Relaxed point defects in HfO2 (Pca21)

Each is one defect in a periodic cell, named by the atoms that it adds and removes. Nearby atoms may have rearranged, and its site needn't be the most stable one. Unless it was free, the lattice is the bulk crystal's, which may come from another functional.

One interstitial K atom (Hf32KO64, charge +1), loosely relaxed in r2SCAN:
97
Lattice="10.4936 0 0 5.2468 -10.0611 0 5.2468 0 -10.1195" pbc="T T T"
Hf 8.085 -1.23 -10.046
K 13.748 -8.296 -9.238
O 9.683 -0.224 -9.061
O 11.911 -5.239 -8.962
O 17.159 -5.221 -8.877
O 14.498 -5.013 -8.932
O 9.284 -4.837 -8.908
O 12.124 -0.102 -8.898
O 19.905 -9.897 -8.844
O 6.805 -0.147 -8.737
O 11.236 -2.877 -8.389
O 16.285 -7.894 -8.332
O 11.235 -7.839 -8.315
O 8.569 -7.202 -8.349
O 5.951 -2.864 -8.338
O 8.591 -2.247 -8.294
O 13.871 -2.229 -8.343
Hf 18.218 -8.865 -7.573
Hf 10.301 -6.16 -7.64
Hf 7.689 -3.881 -7.613
Hf 12.956 -3.904 -7.641
Hf 5.087 -1.194 -7.569
Hf 15.578 -6.199 -7.475
Hf 10.385 -1.276 -7.547
O 13.627 -6.981 -7.241
Hf 12.628 -8.774 -7.055
O 14.228 -9.852 -6.398
O 11.701 -5.208 -6.389
O 9.085 -4.833 -6.37
O 14.399 -4.691 -6.35
O 8.989 -9.879 -6.31
O 6.475 -5.193 -6.347
O 11.659 -0.169 -6.342
O 6.256 -0.125 -6.17
O 9.789 -7.205 -5.854
O 12.353 -2.838 -5.882
O 7.159 -7.866 -5.823
O 7.128 -2.814 -5.819
O 4.512 -2.141 -5.776
O 9.747 -2.176 -5.742
O 15.226 -7.052 -5.469
O 12.288 -7.949 -5.294
Hf 8.038 -6.182 -5.099
Hf 13.352 -6.185 -5.143
Hf 10.666 -3.873 -5.076
Hf 5.394 -3.833 -5.084
Hf 13.242 -1.21 -5.082
Hf 15.931 -8.875 -5.039
Hf 8.018 -1.186 -5.029
Hf 10.454 -8.834 -4.847
O 11.899 -5.241 -3.852
O 9.26 -4.844 -3.852
O 14.521 -9.859 -3.831
O 6.657 -5.214 -3.849
O 14.506 -4.833 -3.835
O 6.618 -0.206 -3.764
O 11.882 -0.202 -3.793
O 9.188 -9.939 -3.747
O 8.633 -7.269 -3.385
O 11.201 -2.862 -3.279
O 5.955 -2.835 -3.297
O 3.319 -2.215 -3.298
O 8.59 -2.12 -3.251
O 5.962 -7.934 -3.241
O 13.793 -7.172 -3.211
O 11.107 -7.99 -3.017
Hf 12.979 -8.9 -2.583
Hf 5.046 -6.238 -2.602
Hf 12.949 -3.883 -2.561
Hf 7.677 -3.791 -2.642
Hf 7.686 -8.887 -2.531
Hf 10.342 -6.194 -2.547
Hf 5.047 -1.195 -2.539
Hf 10.361 -1.157 -2.53
O 6.434 -5.122 -1.395
O 9.119 -4.716 -1.392
O 14.366 -9.856 -1.282
O 11.713 -5.228 -1.293
O 3.838 -4.858 -1.311
O 6.535 -0.289 -1.29
O 9.096 -9.819 -1.246
O 1.241 -0.145 -1.219
O 7.093 -7.69 -0.891
O 9.759 -7.113 -0.759
O 4.516 -2.224 -0.824
O 12.486 -7.914 -0.727
O 4.559 -7.183 -0.726
O 1.939 -2.887 -0.723
O 7.207 -2.89 -0.737
O 9.854 -2.161 -0.735
Hf 7.964 -5.918 -0.289
Hf 10.878 -8.979 -0.102
Hf 5.394 -3.837 -0.061
Hf 5.406 -8.865 -0.001
Hf 13.298 -6.189 -0.038
Hf 10.705 -3.865 -0.002
Hf 8.115 -1.209 -0.017

One interstitial K atom (Hf32KO64, charge -1), loosely relaxed in r2SCAN:
97
Lattice="10.4936 0 0 5.2468 -10.0611 0 5.2468 0 -10.1195" pbc="T T T"
Hf 15.934 -3.83 -10.06
Hf 13.345 -1.19 -10.089
K 16.307 -6.852 -9.192
O 14.488 -9.87 -8.993
O 17.506 -4.845 -9.045
O 19.771 -9.884 -8.878
O 9.459 -4.92 -8.885
O 6.616 -0.217 -8.925
O 11.869 -0.027 -8.89
O 11.997 -5.224 -8.83
O 14.64 -4.882 -8.727
O 11.161 -7.907 -8.367
O 8.587 -2.166 -8.359
O 8.368 -7.205 -8.339
O 13.843 -7.248 -8.334
O 5.95 -2.797 -8.309
O 11.219 -2.808 -8.325
O 13.809 -2.19 -8.276
Hf 12.925 -8.947 -7.704
Hf 10.319 -1.094 -7.68
Hf 10.327 -6.234 -7.588
Hf 5.048 -1.168 -7.619
Hf 18.158 -8.895 -7.468
Hf 12.914 -3.859 -7.542
Hf 7.724 -3.768 -7.541
O 16.203 -8.107 -7.175
Hf 15.171 -6.304 -6.998
O 9.081 -9.905 -6.37
O 14.304 -9.885 -6.411
O 6.295 -5.236 -6.373
O 6.456 -0.208 -6.396
O 11.53 -5.19 -6.307
O 8.981 -4.87 -6.334
O 11.752 -0.34 -6.334
O 14.044 -4.925 -6.134
O 12.407 -7.881 -5.973
O 9.728 -7.247 -5.882
O 9.72 -2.186 -5.886
O 12.371 -2.876 -5.758
O 4.505 -2.207 -5.809
O 7.106 -2.857 -5.739
O 7.332 -8.035 -5.451
Hf 10.662 -8.896 -5.17
O 14.868 -7.153 -5.23
Hf 15.95 -8.91 -5.127
Hf 10.606 -3.796 -5.065
Hf 8.045 -1.155 -5.09
Hf 13.266 -1.188 -5.077
Hf 8.038 -6.215 -5.034
Hf 5.372 -3.816 -4.965
Hf 12.994 -6.388 -4.72
O 14.511 -9.883 -3.883
O 9.257 -9.802 -3.89
O 6.609 -0.175 -3.892
O 6.645 -5.225 -3.814
O 9.257 -4.832 -3.792
O 11.882 -0.186 -3.829
O 11.389 -7.579 -3.685
O 11.832 -5.057 -3.738
O 14.488 -4.839 -3.733
O 8.603 -7.164 -3.258
O 11.192 -2.77 -3.29
O 3.361 -2.158 -3.306
O 8.572 -2.179 -3.287
O 5.922 -7.924 -3.187
O 5.977 -2.87 -3.226
O 13.721 -7.132 -2.923
Hf 7.683 -8.861 -2.601
Hf 5.083 -6.212 -2.56
Hf 5.095 -1.072 -2.602
Hf 10.299 -1.116 -2.563
Hf 12.795 -8.943 -2.479
Hf 10.304 -6.201 -2.537
Hf 7.708 -3.848 -2.508
Hf 12.947 -3.779 -2.548
O 8.963 -10.024 -1.385
O 14.347 -9.844 -1.297
O 6.479 -5.262 -1.28
O 3.895 -4.738 -1.273
O 6.664 -0.572 -1.263
O 1.192 -0.178 -1.317
O 11.714 -5.299 -1.241
O 9.122 -4.88 -1.224
O 9.69 -7.365 -0.921
O 12.374 -2.832 -0.81
O 12.364 -7.972 -0.72
O 7.173 -7.914 -0.717
O 4.61 -7.157 -0.681
O 7.271 -2.983 -0.65
O 9.806 -2.159 -0.725
O 4.574 -2.15 -0.703
Hf 10.638 -9.159 -0.427
Hf 5.399 -8.913 -0.058
Hf 13.46 -6.113 -0.107
Hf 8.016 -6.219 -0.009
Hf 5.476 -3.816 -0.01
Hf 2.756 -1.208 -0.046

One interstitial K atom (Hf32KO64, charge -3), loosely relaxed in r2SCAN:
97
Lattice="10.4936 0 0 5.2468 -10.0611 0 5.2468 0 -10.1195" pbc="T T T"
Hf 18.601 -6.185 -10.089
Hf 10.634 -3.902 -10.083
Hf 8.121 -1.392 -10.081
K 13.512 -8.845 -9.323
O 9.833 -0.412 -9.203
O 6.541 -0.51 -9.082
O 19.858 -9.844 -8.89
O 17.112 -5.303 -8.851
O 9.154 -4.727 -8.928
O 14.515 -4.723 -8.906
O 12.167 -0.062 -8.941
O 11.894 -5.173 -8.842
O 11.362 -7.933 -8.491
O 11.234 -2.844 -8.362
O 16.374 -7.932 -8.324
O 5.948 -2.956 -8.288
O 13.851 -2.145 -8.319
O 8.68 -7.191 -8.241
O 13.75 -6.861 -8.235
O 8.548 -2.229 -8.238
Hf 5.161 -1.15 -7.666
Hf 18.261 -8.852 -7.612
Hf 15.529 -6.166 -7.632
Hf 7.697 -3.951 -7.583
Hf 12.955 -3.84 -7.587
Hf 10.385 -1.26 -7.531
Hf 10.54 -6.497 -7.244
Hf 12.805 -8.326 -6.922
O 14.361 -9.891 -6.439
O 9.104 -9.848 -6.38
O 6.498 -0.16 -6.373
O 11.747 -0.172 -6.409
O 6.41 -5.237 -6.303
O 11.666 -5.061 -6.255
O 9.047 -4.867 -6.291
O 14.335 -4.8 -6.341
O 14.865 -7.297 -5.897
O 7.138 -7.865 -5.805
O 7.145 -2.869 -5.768
O 12.351 -2.78 -5.827
O 4.549 -2.144 -5.795
O 9.738 -2.181 -5.735
O 9.76 -7.107 -5.421
Hf 15.883 -8.914 -5.174
Hf 5.378 -3.84 -5.074
Hf 13.301 -1.155 -5.129
Hf 7.987 -1.135 -5.14
Hf 10.665 -8.891 -5.011
Hf 7.974 -6.17 -5.013
Hf 13.179 -6.207 -5.023
Hf 10.587 -3.849 -5.013
O 12.634 -8.242 -4.841
O 14.499 -9.88 -3.88
O 11.835 -0.223 -3.904
O 9.165 -9.872 -3.84
O 11.802 -5.266 -3.751
O 6.608 -5.202 -3.778
O 9.205 -4.799 -3.764
O 14.507 -4.834 -3.82
O 6.539 -0.325 -3.822
O 5.879 -7.889 -3.395
O 5.915 -2.878 -3.257
O 3.288 -2.21 -3.33
O 8.544 -2.144 -3.261
O 8.479 -7.146 -3.177
O 11.186 -2.877 -3.229
O 13.807 -7.087 -3.061
O 11.03 -8.019 -2.955
Hf 12.922 -8.862 -2.687
Hf 7.634 -8.903 -2.617
Hf 12.945 -3.912 -2.559
Hf 5.012 -1.178 -2.573
Hf 10.302 -1.151 -2.597
Hf 5.079 -6.227 -2.517
Hf 10.245 -6.235 -2.481
Hf 7.653 -3.799 -2.546
O 14.306 -9.866 -1.354
O 1.157 -0.098 -1.409
O 9.007 -9.933 -1.335
O 11.686 -5.254 -1.251
O 6.432 -5.159 -1.262
O 3.821 -4.891 -1.305
O 9.068 -4.816 -1.281
O 6.496 -0.259 -1.335
O 7.083 -7.728 -0.944
O 4.522 -2.335 -0.889
O 1.94 -2.94 -0.755
O 9.838 -2.168 -0.763
O 12.515 -7.911 -0.707
O 4.567 -7.182 -0.683
O 7.193 -2.86 -0.712
O 9.76 -7.203 -0.612
Hf 5.395 -8.911 -0.06
Hf 10.895 -8.917 -0.093
Hf 7.984 -6.061 -0.027
Hf 10.669 -3.861 -0.012
Hf 8.091 -1.181 -0.048

One interstitial K atom (Hf32KO64, charge -2, atomic moments summing to 0.8 μB), loosely relaxed in r2SCAN:
97
Lattice="10.4936 0 0 5.2468 -10.0611 0 5.2468 0 -10.1195" pbc="T T T"
Hf 18.589 -6.187 -10.097
Hf 10.631 -3.892 -10.088
Hf 8.116 -1.384 -10.081
K 13.487 -8.821 -9.357
O 9.807 -0.39 -9.193
O 6.544 -0.498 -9.07
O 19.847 -9.85 -8.89
O 9.191 -4.769 -8.904
O 14.512 -4.745 -8.902
O 12.149 -0.072 -8.935
O 17.119 -5.295 -8.85
O 11.884 -5.186 -8.836
O 11.33 -7.949 -8.448
O 11.24 -2.849 -8.36
O 16.365 -7.93 -8.323
O 5.945 -2.953 -8.289
O 8.558 -2.246 -8.255
O 13.856 -2.15 -8.318
O 8.66 -7.195 -8.245
O 13.725 -6.871 -8.184
Hf 5.159 -1.148 -7.664
Hf 18.247 -8.86 -7.609
Hf 15.539 -6.167 -7.626
Hf 7.698 -3.948 -7.585
Hf 12.961 -3.84 -7.583
Hf 10.386 -1.26 -7.541
Hf 10.493 -6.435 -7.339
Hf 12.849 -8.319 -6.912
O 14.354 -9.89 -6.436
O 9.111 -9.838 -6.377
O 11.747 -0.183 -6.404
O 6.493 -0.106 -6.373
O 6.413 -5.239 -6.301
O 11.681 -5.097 -6.264
O 9.051 -4.869 -6.296
O 14.339 -4.806 -6.328
O 14.856 -7.307 -5.892
O 7.128 -7.866 -5.808
O 7.144 -2.861 -5.781
O 12.361 -2.797 -5.824
O 4.556 -2.139 -5.796
O 9.743 -2.186 -5.742
O 9.757 -7.135 -5.517
Hf 15.893 -8.923 -5.163
Hf 5.385 -3.837 -5.072
Hf 13.305 -1.161 -5.13
Hf 7.995 -1.142 -5.135
Hf 10.649 -8.886 -4.994
Hf 7.98 -6.178 -5.02
Hf 13.219 -6.181 -4.977
Hf 10.599 -3.853 -5.021
O 12.622 -8.212 -4.841
O 14.501 -9.879 -3.877
O 11.847 -0.222 -3.899
O 9.184 -9.874 -3.843
O 11.819 -5.264 -3.75
O 6.62 -5.205 -3.776
O 9.223 -4.813 -3.77
O 14.512 -4.847 -3.816
O 6.546 -0.318 -3.825
O 5.884 -7.89 -3.396
O 5.918 -2.878 -3.261
O 3.292 -2.21 -3.332
O 8.546 -2.145 -3.272
O 8.501 -7.163 -3.206
O 11.187 -2.878 -3.234
O 13.818 -7.09 -3.057
O 11.028 -8.016 -2.957
Hf 12.922 -8.867 -2.681
Hf 7.636 -8.902 -2.616
Hf 7.658 -3.798 -2.55
Hf 5.018 -1.181 -2.571
Hf 10.305 -1.156 -2.594
Hf 5.097 -6.237 -2.499
Hf 10.249 -6.23 -2.471
Hf 12.945 -3.897 -2.547
O 14.305 -9.867 -1.35
O 1.156 -0.094 -1.404
O 9.007 -9.93 -1.34
O 6.434 -5.15 -1.257
O 3.821 -4.887 -1.297
O 9.061 -4.816 -1.283
O 6.494 -0.257 -1.334
O 11.681 -5.25 -1.247
O 7.064 -7.706 -0.958
O 4.517 -2.329 -0.887
O 9.833 -2.169 -0.766
O 12.506 -7.91 -0.71
O 4.563 -7.185 -0.672
O 1.935 -2.937 -0.75
O 7.189 -2.861 -0.712
O 9.743 -7.197 -0.601
Hf 5.377 -8.925 -0.064
Hf 10.886 -8.919 -0.092
Hf 7.978 -6.049 -0.034
Hf 10.666 -3.855 -0.006
Hf 8.085 -1.184 -0.046

One interstitial K atom (Hf32KO64, atomic moments summing to 0.8 μB), loosely relaxed in r2SCAN:
97
Lattice="10.4936 0 0 5.2468 -10.0611 0 5.2468 0 -10.1195" pbc="T T T"
Hf 8.076 -1.219 -10.063
K 13.745 -8.287 -9.185
O 9.676 -0.222 -9.092
O 11.918 -5.213 -8.961
O 19.892 -9.892 -8.872
O 17.162 -5.217 -8.882
O 14.496 -5.021 -8.928
O 9.29 -4.833 -8.9
O 12.115 -0.091 -8.905
O 6.765 -0.133 -8.766
O 11.218 -7.791 -8.399
O 11.225 -2.862 -8.377
O 13.861 -2.229 -8.353
O 16.277 -7.895 -8.32
O 8.556 -7.191 -8.329
O 5.944 -2.878 -8.326
O 8.569 -2.234 -8.297
Hf 18.226 -8.868 -7.577
Hf 10.297 -6.161 -7.624
Hf 7.692 -3.884 -7.603
Hf 12.955 -3.898 -7.628
Hf 5.085 -1.197 -7.588
Hf 10.363 -1.245 -7.551
Hf 15.552 -6.204 -7.46
O 13.577 -6.965 -7.204
Hf 12.495 -8.764 -7.043
O 9.041 -9.89 -6.355
O 14.258 -9.857 -6.393
O 6.474 -5.221 -6.352
O 11.697 -5.208 -6.379
O 9.082 -4.835 -6.368
O 11.688 -0.182 -6.355
O 14.401 -4.694 -6.345
O 6.381 -0.345 -6.167
O 12.365 -2.845 -5.862
O 7.182 -7.895 -5.802
O 9.807 -7.157 -5.79
O 7.169 -2.895 -5.77
O 4.511 -2.158 -5.783
O 9.757 -2.187 -5.758
O 15.239 -7.055 -5.469
Hf 15.909 -8.896 -5.062
O 12.459 -8.049 -5.146
Hf 8.039 -6.189 -5.086
Hf 13.354 -6.209 -5.121
Hf 10.665 -3.876 -5.073
Hf 5.404 -3.839 -5.082
Hf 8.026 -1.177 -5.066
Hf 13.261 -1.2 -5.093
Hf 10.563 -8.873 -4.954
O 9.191 -9.907 -3.802
O 14.512 -9.861 -3.835
O 6.65 -5.215 -3.843
O 11.897 -5.246 -3.846
O 9.257 -4.828 -3.85
O 14.507 -4.829 -3.83
O 6.609 -0.234 -3.754
O 11.869 -0.21 -3.815
O 8.579 -7.205 -3.313
O 11.198 -2.866 -3.272
O 5.938 -2.84 -3.284
O 3.31 -2.197 -3.299
O 5.939 -7.946 -3.242
O 13.805 -7.134 -3.153
O 8.593 -2.12 -3.246
O 11.086 -7.986 -3.021
Hf 7.685 -8.884 -2.562
Hf 12.958 -8.88 -2.622
Hf 5.059 -6.234 -2.593
Hf 10.331 -6.203 -2.552
Hf 12.948 -3.88 -2.565
Hf 7.672 -3.78 -2.645
Hf 5.04 -1.17 -2.56
Hf 10.351 -1.156 -2.539
O 6.432 -5.113 -1.384
O 9.11 -4.711 -1.384
O 9.09 -9.811 -1.272
O 14.355 -9.847 -1.306
O 11.709 -5.223 -1.295
O 3.838 -4.839 -1.303
O 6.526 -0.271 -1.295
O 1.245 -0.149 -1.242
O 7.102 -7.7 -0.895
O 4.51 -2.211 -0.831
O 12.486 -7.905 -0.727
O 4.564 -7.165 -0.716
O 9.766 -7.111 -0.737
O 1.933 -2.883 -0.722
O 7.199 -2.872 -0.741
O 9.853 -2.152 -0.729
Hf 7.957 -5.923 -0.289
Hf 10.867 -8.959 -0.117
Hf 5.393 -3.817 -0.055
Hf 5.407 -8.863 -0.027
Hf 13.301 -6.179 -0.041
Hf 10.7 -3.867 -0.002
Hf 8.108 -1.19 -0.031
